Relaxed crystal structures

Mg2HgTe3 (Cc), relaxed in HSE06:
{"group": "Cc", "cell": {"a": 7.944, "b": 13.779, "c": 7.959, "beta": 109.19}, "sites": [["Mg", "4a", 0, 0.0827, 0], ["Mg", "4a", 0.003, 0.2496, 0.501], ["Hg", "4a", 0.0011, 0.4158, 1.0015], ["Te", "4a", 0.3737, 0.0853, 0.1231], ["Te", "4a", 0.3756, 0.253, 0.6289], ["Te", "4a", 0.381, 0.4164, 0.1278]]}

MgHgTe2 (R3m), relaxed in HSE06:
{"group": "R3m", "cell": {"a": 4.616, "c": 22.449}, "sites": [["Mg", "3a", 0, 0, 0], ["Hg", "3a", 0, 0, 0.4984], ["Te", "3a", 0, 0, 0.3717], ["Te", "3a", 0, 0, 0.8749]]}

MgHgTe2 (I-42d), relaxed in HSE06:
{"group": "I-42d", "cell": {"a": 6.51, "c": 13.085}, "sites": [["Mg", "4a", 0, 0, 0], ["Hg", "4b", 0, 0, 0.5], ["Te", "8d", 0.2439, 0.25, 0.125]]}

Mg5Se4S (Immm), relaxed in HSE06:
{"group": "Immm", "cell": {"a": 3.826, "b": 5.418, "c": 19.15}, "sites": [["Mg", "2a", 0, 0, 0], ["Mg", "4i", 0, 0, 0.2017], ["Mg", "4i", 0, 0, 0.4057], ["Se", "4j", 0.5, 0, 0.0991], ["Se", "4j", 0.5, 0, 0.3022], ["S", "2d", 0.5, 0, 0.5]]}

Mg5Se4S (Cmc21), relaxed in HSE06:
{"group": "Cmc2_1", "cell": {"a": 20.947, "b": 7.25, "c": 6.732}, "sites": [["Mg", "4a", 0, 0.346, 0.008], ["Mg", "8b", 0.1997, 0.3312, -0.0099], ["Mg", "8b", 0.4046, 0.3294, -0.01], ["S", "4a", 0, 0.3373, 0.3749], ["Se", "8b", 0.1982, 0.3318, 0.3724], ["Se", "8b", 0.4027, 0.3319, 0.3739]]}

Mg5CdS6 (C2/m), relaxed in HSE06:
{"group": "C2/m", "cell": {"a": 6.425, "b": 11.125, "c": 6.423, "beta": 109.51}, "sites": [["Mg", "2a", 0, 0, 0], ["Mg", "4g", 0, 0.3349, 0], ["Mg", "4h", 0, 0.1675, 0.5], ["Cd", "2d", 0, 0.5, 0.5], ["S", "4i", 0.2439, 0, 0.7563], ["S", "8j", 0.2447, 0.1705, 0.2466]]}

Mg5CdS6 (P31m), relaxed in HSE06:
{"group": "P31m", "cell": {"a": 7.013, "c": 6.515}, "sites": [["Cd", "1a", 0, 0, 0], ["Mg", "2b", "1/3", "2/3", 0.0003], ["Mg", "3c", 0.336, 0, 0.4987], ["S", "1a", 0, 0, 0.3921], ["S", "2b", "1/3", "2/3", 0.3775], ["S", "3c", 0.3434, 0, 0.8757]]}
